Relaxed structures: In0.25Ga0.75As0.25Sb0.75/GaSb on InAs(001)

Each layer is strained to the substrate's lattice, and an alloy is one quasirandom cell.

A superlattice of the two layers (As8Ga41In7Sb40), relaxed in r2SCAN:
96
Lattice="8.6069 0 0 0 8.6069 0 0 0 36.7444" pbc="T T T"
Ga 4.224 4.336 0.801
In 4.415 8.603 0.796
Ga 0.082 4.337 0.876
In 8.47 8.601 0.903
Sb 6.415 4.297 2.324
As 2.195 4.402 2.262
Sb 2.185 8.511 2.41
As 6.391 0.01 2.521
In 2.257 2.274 3.85
Ga 6.346 6.501 3.834
Ga 6.353 2.105 3.88
Ga 2.26 6.334 3.854
As 4.325 6.423 5.29
Sb 8.587 6.426 5.272
As 4.395 2.152 5.395
Sb 8.527 2.151 5.381
Ga 4.358 4.316 6.698
Ga 4.334 8.563 6.705
Ga 8.56 4.324 6.84
Ga 8.593 8.558 6.837
Sb 2.182 4.369 8.23
Sb 6.427 4.31 8.34
Sb 2.186 8.515 8.266
Sb 6.437 8.593 8.382
In 2.155 2.148 9.904
Ga 6.439 2.194 9.911
Ga 2.171 6.431 9.87
Ga 6.444 6.412 9.893
Sb 4.311 6.381 11.414
Sb 8.604 6.387 11.417
Sb 4.384 2.242 11.538
Sb 8.517 2.234 11.549
Ga 0.063 4.359 13.124
Ga 4.246 4.358 13.087
In 4.426 8.573 13.108
In 8.46 8.569 13.166
As 2.187 4.406 14.503
Sb 6.425 4.333 14.617
Sb 2.171 8.512 14.686
As 6.406 8.59 14.824
Ga 6.361 2.111 16.135
In 2.251 2.29 16.103
Ga 2.254 6.323 16.117
Ga 6.354 6.5 16.17
As 4.394 2.173 17.639
Sb 8.528 2.175 17.646
Sb 0.011 6.417 17.584
As 4.296 6.422 17.578
Ga 4.3 8.593 18.942
Ga 4.35 4.312 18.983
Ga 0.017 8.584 19.093
Ga 8.567 4.315 19.158
Sb 2.194 0.001 20.568
Sb 2.194 4.296 20.557
Sb 6.414 4.321 20.639
Sb 6.426 8.581 20.555
Ga 6.428 2.128 22.106
Ga 2.182 2.154 22.106
Ga 2.183 6.447 22.099
Ga 6.427 6.474 22.147
Sb 0.002 2.148 23.618
Sb 0.012 6.458 23.628
Sb 4.304 2.147 23.673
Sb 4.293 6.459 23.685
Ga 0.005 0.002 25.169
Ga 4.299 0.002 25.207
Ga 0.001 4.302 25.169
Ga 4.303 4.301 25.206
Sb 2.144 0.002 26.722
Sb 6.463 0.001 26.718
Sb 2.144 4.303 26.732
Sb 6.463 4.305 26.727
Ga 2.148 2.143 28.261
Ga 6.457 2.149 28.259
Ga 2.148 6.466 28.263
Ga 6.457 6.462 28.262
Sb 0.001 2.14 29.794
Sb 4.301 2.143 29.797
Sb 4.303 6.47 29.804
Sb 8.606 6.472 29.801
Ga 0.012 4.303 31.299
Ga 4.287 4.303 31.319
Ga 4.312 0.007 31.37
Ga 8.596 0.007 31.36
Sb 6.465 4.296 32.805
Sb 2.142 0.009 32.896
Sb 6.462 0.017 32.935
Sb 2.137 4.307 32.863
Ga 2.132 2.169 34.426
Ga 6.469 2.226 34.433
Ga 6.47 6.395 34.381
Ga 2.134 6.453 34.417
Sb 4.295 2.255 35.933
Sb 4.32 6.377 35.893
Sb 0.003 2.246 36
Sb 8.586 6.385 35.958
